Relaxed structures from a DFT study of interstitial H near the interface of amorphous Al2O3 on amorphous InGaZn4O7

They can include metastable forms and reference structures, such as a clean host or a free molecule. Learned potentials proposed many of the starting structures, and made any amorphous part.

A periodic cell (Al104Ga22HIn22O310Zn88, charge -1), relaxed in HSE06:
547
Lattice="11 11 0 -11 11 0 0 0 25.5228" pbc="T T T"
O 2.199 11.283 0.009
Al 3.627 12.33 0.041
Zn 3.555 15.388 0.017
O -2.483 18.725 0.122
O -2.386 7.762 0.186
Zn 0.584 12.316 0.165
O 5.5 14.854 0.155
O -5.148 15.106 0.164
Al -0.279 4.612 0.333
Zn -5.961 8.669 0.341
Zn 5.098 8.669 0.347
Al -0.334 15.561 0.338
Zn 0.875 1.469 0.426
Zn 2.173 18.011 0.413
Zn -0.546 18.832 0.383
Zn -0.39 7.894 0.468
O -3.963 9.738 0.547
Ga -4.384 11.491 0.478
Ga 6.653 11.489 0.504
Zn 3.854 4.019 0.559
O 7.021 9.726 0.569
In -3.536 16.772 0.59
In -3.397 5.837 0.657
O 3.226 8.795 0.743
O -7.865 8.942 0.724
O -8.292 12.267 1.281
O 3.068 5.587 1.424
O -5.017 7.248 1.366
O 5.969 7.221 1.363
Zn -2.35 13.186 1.419
Zn 8.671 13.271 1.397
O 3.009 16.627 1.399
O 3.98 12.844 1.696
O -0.527 12.508 1.819
O -0.522 1.564 1.884
H -6.774 13.939 1.924
O -3.198 3.937 2.046
O -0.128 4.53 2.122
In 7.73 8.392 2.09
In -3.263 8.464 2.095
O -4.18 12.327 2.088
O 6.886 12.341 2.115
O -0.095 15.453 2.118
O 0.895 18.552 2.12
O 0.789 7.642 2.165
In 5.754 14.189 2.239
O -3.062 14.824 2.185
Zn -6.518 6.523 2.345
Zn 4.476 6.583 2.405
In -5.061 14.306 2.436
Zn 1.387 5.791 2.482
Zn 2.363 8.85 2.521
O -2.514 17.472 2.464
O -2.498 6.552 2.556
Zn -8.634 8.9 2.584
Zn 1.396 16.654 2.58
Zn -0.278 10.858 2.779
Zn 10.648 10.886 2.829
O -1.482 9.35 2.979
O 1.697 10.652 3.043
Ga -8.141 11.908 3.031
Ga 3.064 11.946 3.035
O -1.477 20.293 2.965
Zn 0.359 2.861 3.171
O -9.437 10.559 3.231
Zn 0.33 13.772 3.166
O 4.915 15.882 3.279
O 4.974 5.016 3.421
In -2.061 4.824 3.625
Zn -0.486 7.74 3.632
O -7.188 7.922 3.6
O 3.776 7.953 3.638
O 6.943 9.532 3.63
O -4.052 9.596 3.634
Zn -0.404 18.741 3.602
In -2.025 15.848 3.677
O 2.196 2.481 3.828
O -6.645 11.18 3.751
O 2.194 13.43 3.797
O 4.406 11.021 3.864
Zn -4.693 11.642 3.852
Zn 6.305 11.638 3.853
O 1.971 5.492 4.408
Zn -5.674 8.887 4.439
O -5.334 13.577 4.428
O 5.53 13.553 4.362
O 2.02 16.443 4.448
Zn 5.255 8.98 4.465
In 3.49 3.914 4.574
Ga -2.355 10.017 4.607
Ga 8.596 9.957 4.601
In 3.498 14.836 4.597
O -0.777 3.443 4.69
O -0.755 14.384 4.726
Zn -5.213 5.721 4.817
O 10.211 11.115 4.827
O -0.709 11.168 4.779
Zn 5.761 5.794 4.977
O -1.062 6.34 5.011
O 0.931 8.41 4.952
O -0.981 17.297 4.968
O 0.952 19.335 4.959
Zn 2.612 7.327 5.095
Zn 1.075 10.361 5.092
Zn 2.652 18.306 5.081
Zn -10.009 10.3 5.234
O -3.41 5.007 5.294
O -3.317 11.43 5.361
O 7.619 11.376 5.37
O -3.381 16.075 5.359
O -4.632 7.373 5.566
In 0.406 4.875 5.715
O 6.362 7.433 5.671
Zn -6.766 11.509 5.667
Zn 4.236 11.506 5.739
In 0.437 15.834 5.731
O -2.07 8.655 5.818
O -2.052 19.597 5.789
Ga -2.85 6.865 5.904
Zn -1.57 12.558 5.936
Zn 9.384 12.476 5.979
Ga -2.872 17.874 5.962
O 4.624 4.627 6.128
O -5.938 9.769 6.14
O 4.654 15.656 6.07
O 5.015 9.758 6.234
O -8.6 11.234 6.225
O 2.385 11.22 6.225
In -4.538 14.245 6.24
In 6.448 14.233 6.186
O 1.768 3.609 6.7
In -0.254 7.994 6.662
O 1.816 14.576 6.704
In -0.252 18.925 6.66
O -7.723 7.734 6.862
O 3.257 7.706 6.876
Zn -4.4 10.831 6.892
Zn 6.581 10.8 6.931
Zn 1.502 1.691 7.003
O -5.652 12.457 7.017
O 5.353 12.476 7.036
Zn 1.503 12.665 7.043
Zn -5.658 8.173 7.239
O -2.807 13.449 7.18
O 8.174 13.439 7.151
Zn 5.324 8.155 7.293
O 0.548 6.178 7.423
Zn -8.22 9.6 7.44
Zn 2.786 9.583 7.449
O 0.582 17.142 7.437
O 0.751 20.467 7.528
O -0.305 1.468 7.612
O -0.305 12.462 7.623
O -2.27 6.916 7.74
O 0.788 9.399 7.672
O -2.209 17.93 7.767
Zn 4.665 5.115 8.008
Zn 4.686 16.137 7.954
O -4.755 15.042 8.241
O 6.251 15.052 8.192
Zn 2.348 17.795 8.245
Zn 2.303 6.807 8.266
O -4.279 9.638 8.419
Ga 1.952 3.84 8.542
O -5.396 6.77 8.538
O 6.741 9.624 8.456
Ga 1.973 14.838 8.55
Zn -1.297 2.868 8.553
O 5.602 6.745 8.579
Zn -6.779 12.192 8.57
Zn 4.226 12.19 8.598
Zn -1.296 13.861 8.569
Zn 0.048 10.839 8.683
Zn 0.054 21.844 8.667
Zn -3.693 5.641 8.831
Zn -4.001 13.363 8.832
Zn 6.986 13.378 8.81
O -7.162 10.305 8.931
O 3.838 10.306 8.947
O -8.45 13.129 8.914
O 2.553 13.123 8.933
Zn -3.704 16.626 8.895
Zn -0.754 5.729 8.961
Zn -0.745 16.721 8.974
O 3.095 5.122 9.143
In -2.702 8.533 9.125
O 3.131 16.121 9.126
In 8.323 8.525 9.169
O -2.219 4.476 9.347
O 0.38 4.014 9.441
O 0.4 15.014 9.448
O -2.21 15.475 9.369
O -1.515 10.13 9.705
O 9.508 10.134 9.706
O 2.412 7.704 9.918
O -5.324 12.409 9.941
O 5.685 12.412 9.944
O 2.372 18.731 9.875
Zn 5.689 10.247 10.108
Zn -5.315 10.253 10.091
O -2.436 13.048 10.106
O 8.558 13.05 10.084
O -0.523 7.111 10.294
O -9.827 10.97 10.281
O 1.163 10.974 10.304
O -0.535 18.119 10.295
O -3.459 7.11 10.417
Zn -5.472 7.283 10.402
Zn 5.519 7.285 10.429
O -3.46 18.1 10.442
In -8.154 9.616 10.695
In 2.839 9.614 10.703
Ga -2.44 11.373 10.837
Ga 8.57 11.381 10.829
In -8.848 12.698 10.991
In 2.145 12.695 11.009
Ga -2.578 3.686 11.111
Ga 1.108 7.255 11.096
Ga -2.571 14.683 11.134
Ga 1.104 18.262 11.082
Zn 3.468 5.11 11.239
O -6.24 8.848 11.247
Zn 3.479 16.111 11.232
O 4.761 8.854 11.267
Zn 0.399 4.403 11.4
Zn -0.231 9.96 11.416
O -3.833 10.383 11.367
O 7.187 10.378 11.361
Ga -5.596 13.476 11.405
Ga 5.406 13.473 11.406
O -4.39 14.896 11.378
O 6.604 14.895 11.364
Zn 0.409 15.409 11.41
Zn -0.214 20.973 11.418
O -7.293 14.186 11.518
O 3.709 14.19 11.534
Zn -2.008 6.965 11.725
Zn -2.006 17.955 11.748
O -7.511 11.317 11.823
O 3.489 11.318 11.826
O -1.409 4.936 11.856
O -1.398 15.937 11.872
O 4.944 6.142 11.969
O -6.051 6.151 11.952
O 1.708 5.758 12.082
O 1.195 8.813 12.061
O 1.719 16.773 12.072
O 1.205 19.814 12.055
O 0.728 2.657 12.163
O -1.222 11.421 12.193
O 9.788 11.431 12.183
O 0.723 13.662 12.174
O -1.595 8.658 12.659
O -1.584 19.655 12.662
Zn -4.527 5.304 12.782
Zn -4.529 16.303 12.801
O -2.541 2.639 12.895
O -2.536 13.642 12.912
Zn -6.266 7.862 12.985
Zn 4.726 7.853 12.996
Zn -3.258 9.59 13.031
Zn 7.751 9.585 13.027
Ga -0.812 1.981 13.131
O -5.368 12.633 13.141
O 5.63 12.629 13.141
Ga -0.813 12.971 13.133
Al -6.882 11.54 13.423
Al 4.114 11.538 13.428
O -3.004 6.246 13.619
O -2.997 17.245 13.631
Zn 0.02 8.583 13.709
Zn 0.03 19.579 13.707
Zn -1.337 5.293 13.808
Zn -1.33 16.295 13.826
O 3.003 7.537 13.896
O 3.02 18.546 13.903
Al 2.009 6.068 14.045
Al 2.023 17.082 14.05
O -4.658 8.341 14.109
O 6.345 8.338 14.099
Ga -3.888 13.42 14.131
Ga 7.114 13.421 14.119
Zn -6.691 14.253 14.094
Zn 4.303 14.261 14.065
Zn 1.565 2.695 14.154
O 2.725 4.426 14.246
O 0.225 6.677 14.244
Zn 1.559 13.705 14.166
O 2.731 15.441 14.249
O -6.77 9.998 14.348
O 4.223 9.992 14.347
O -7.817 12.664 14.286
O 3.18 12.67 14.285
O 6.181 15.068 14.335
O 0.242 17.678 14.264
O 0.189 1.258 14.434
O -0.455 3.745 14.395
O 0.191 12.258 14.436
O -0.449 14.751 14.414
O -4.818 15.064 14.352
O 7.219 10.644 14.608
O -3.787 10.652 14.617
O 1.245 20.64 14.837
O 1.238 9.641 14.85
Al -3.437 7.325 14.975
Al -8.14 8.937 14.963
Al 2.852 8.927 14.956
Al -3.439 18.328 14.985
Al 5.795 9.771 15.249
Al -5.21 9.778 15.262
Al -10.627 11.006 15.563
Al 0.364 11.01 15.57
O -1.971 7.839 15.845
O -3.205 12.897 15.784
O 7.799 12.886 15.767
O -1.976 18.841 15.865
O 4.335 5.68 16.005
O 1.819 6 15.998
O -1.291 10.43 15.963
O 9.721 10.428 15.96
Al -2.877 11.19 15.994
Al 8.131 11.18 15.984
O 4.354 16.695 16.019
O 1.853 17.022 16.015
Al -0.235 3.78 16.112
Al 0.191 6.709 16.065
Al -0.229 14.79 16.128
Al -5.11 15.777 16.067
Al 5.895 15.775 16.051
Al 0.222 17.719 16.088
Al 2.961 4.423 16.156
O -4.176 6.374 16.235
O -6.411 14.235 16.177
O 4.589 14.244 16.155
Al 2.98 15.432 16.157
O -4.212 17.381 16.221
O 1.494 3.248 16.272
O 1.501 14.266 16.272
O 5.336 11.168 16.549
O -0.908 5.425 16.577
O -7.822 8.446 16.611
O 3.171 8.411 16.596
O -5.668 11.176 16.568
O -0.877 16.437 16.608
O -4.646 8.907 16.7
O 6.362 8.902 16.686
O -3.61 4.153 16.958
Al -1.275 8.97 16.966
O -3.601 15.168 16.981
Al -1.265 19.975 16.976
O 0.323 8.193 17.064
O -10.068 11.523 17.063
O 0.894 11.553 17.072
Al -6.164 12.785 17.149
Al 4.843 12.784 17.106
O 0.339 19.21 17.078
O -1.149 2.871 17.234
O -1.154 13.897 17.255
Al 3.496 6.489 17.393
Al 3.492 17.495 17.404
Al 1.62 1.989 17.547
Al -2.48 5.387 17.514
Al 1.622 13.004 17.538
Al -3.046 13.547 17.541
Al 7.965 13.542 17.518
Al -2.437 16.363 17.553
O -3.268 11.021 17.734
O 7.743 10.999 17.724
Al -4.59 7.468 17.796
Al 6.413 7.456 17.778
Al 1.91 8.651 17.84
O 3.067 4.723 17.933
O 3.289 12.528 17.93
O 3.082 15.722 17.938
Al 1.927 19.686 17.863
Al 6.086 10.247 17.967
Al -4.922 10.254 17.984
O -7.716 12.534 17.981
O 6.172 13.334 18.195
O -4.836 13.356 18.238
O -5.994 6.583 18.441
O 5.013 6.561 18.415
O -3.235 6.604 18.563
O 2.401 7.182 18.608
O -3.232 17.591 18.556
O 2.393 18.193 18.614
O -1.529 9.438 18.66
O -1.491 20.449 18.673
O 2.222 10.045 18.826
O 1.085 2.937 18.929
O -8.775 10.056 18.894
O 1.098 13.937 18.93
Al -0.814 3.092 19.084
O -1.853 4.581 19.055
O -4.99 8.827 19.075
O 5.978 8.821 19.053
O -2.207 12.905 19.089
O 8.787 12.899 19.076
Al -0.798 14.077 19.106
O -1.827 15.583 19.107
Al -2.06 11.145 19.24
Al 8.951 11.142 19.242
Al 3.334 11.346 19.249
O -5.907 11.139 19.329
O 5.093 11.128 19.319
Al -7.671 11.362 19.321
Al 2.509 4.183 19.485
Al 2.529 15.175 19.494
Al 5.745 14.083 19.713
Al -5.282 14.099 19.762
O -4.549 4.679 20.033
Al -1.004 8.508 20.048
O 1.139 5.276 20.075
Al -2.818 5.621 20.134
Al -5.803 5.922 20.069
Al 5.19 5.94 20.056
O 0.723 8.418 20.096
O -7.078 14.106 20.12
O 3.95 14.065 20.092
O -4.556 15.695 20.063
O 1.145 16.28 20.06
Al -2.815 16.644 20.147
Al -0.963 19.531 20.07
O 0.759 19.424 20.181
Al 2.02 6.951 20.312
O -0.327 11.25 20.259
O 10.689 11.27 20.27
Al 2.037 17.946 20.324
O -1.661 6.991 20.442
Al 1.182 10.142 20.407
O -1.678 18.036 20.436
Al 5.026 8.659 20.533
Al -9.8 10.166 20.493
O 7.764 10.787 20.549
O 3.571 5.605 20.617
Al -5.924 8.616 20.558
O -3.239 10.827 20.558
O 3.588 16.521 20.62
O 2.445 11.419 20.782
O -0.523 3.075 20.907
O -7.636 8.25 20.941
O 3.299 8.363 20.932
Al -4.892 11.345 20.865
Al 6.12 11.333 20.86
O -8.52 11.412 20.883
O -0.465 14.021 20.94
O 5.918 13.055 21.137
O -5.104 7.133 21.178
O 5.84 7.178 21.151
O -5.153 13.052 21.182
Al 0.589 4.328 21.427
Al 0.585 15.346 21.413
Al -0.291 1.482 21.643
O -1.493 9.182 21.623
O -5.669 9.965 21.636
O 5.293 9.981 21.646
Al -0.26 12.421 21.665
O -1.438 20.204 21.65
Al 4.267 13.603 21.833
Al -6.811 13.639 21.889
O 2.249 3.802 22.045
O -2.614 5.535 22.002
O 2.195 14.719 22.023
O -2.59 16.57 22.002
O 1.818 6.683 22.098
O 1.863 17.589 22.116
Al -1.966 7.29 22.163
Al -2.59 10.486 22.225
Al 8.409 10.465 22.226
Al -1.968 18.318 22.166
O 0.959 10.042 22.336
O -10.063 10.085 22.413
Al 3.306 5.371 22.487
O -1.768 12.125 22.521
O 9.216 12.124 22.497
Al 3.296 16.276 22.493
Al 2.351 11.303 22.573
Al -7.948 7.981 22.715
Al 2.943 8.108 22.696
Al -8.766 11.383 22.733
O 1.021 1.79 22.817
O 3.963 12.134 22.763
O 4.725 15.034 22.818
O -6.265 15.115 22.786
O 7.63 8.039 22.912
O -7.084 12.163 22.896
O 1.062 12.588 22.933
O -0.203 4.805 22.955
Al 5.973 7.29 23.017
O -3.34 7.899 23.019
O -4.167 11.31 22.995
O 6.837 11.316 22.979
O -0.196 15.793 22.951
O -6.737 6.735 23.139
O 4.199 6.886 23.139
Al -4.985 7.17 23.083
O -0.57 7.494 23.246
Al -2.043 4.581 23.335
O -3.419 14.395 23.336
Al -2.024 15.597 23.325
O -0.559 18.468 23.252
Al -0.375 9.3 23.371
O -7.625 9.662 23.404
Al -5.923 10.465 23.364
Al 5.071 10.57 23.372
O 7.568 14.367 23.398
Al -0.397 20.295 23.386
O 3.256 9.851 23.472
Al 7.907 12.645 23.544
Al -3.114 12.671 23.528
Al 0.789 6.367 23.608
Al 0.838 17.327 23.638
Al 1.697 3.368 23.802
Al 1.634 14.246 23.765
O -2.023 9.937 23.877
O 8.974 9.957 23.904
Al -4.91 15.299 23.914
O 2.265 5.175 24.033
Al 6.051 15.185 24.006
O -5.202 8.819 24.088
O 5.768 8.894 24.069
O 2.277 16.043 24.062
O -4.414 16.959 24.055
O -4.421 5.837 24.217
O 1.933 7.879 24.184
O 1.978 18.773 24.179
Al 7.694 8.897 24.531
Al -3.267 8.867 24.558
O -8.964 11.294 24.642
O -7.85 13.852 24.744
Al -8.902 9.489 24.823
O 2.988 13.707 24.776
Al 2.133 9.527 25.016
O -1.892 4.735 25.114
O 0.31 9.542 25.07
O -6.001 11.334 25.108
O 5.06 11.41 25.074
O 0.367 14.14 25.082
O -1.938 15.741 25.11
O 0.304 20.398 25.095
O 0.512 3.213 25.162
Al -7.536 12.206 25.19
O -3.02 12.479 25.251
O 8.008 12.473 25.269
O 0.389 6.165 25.408
O 0.345 17.118 25.41
Zn 2.582 6.612 25.458
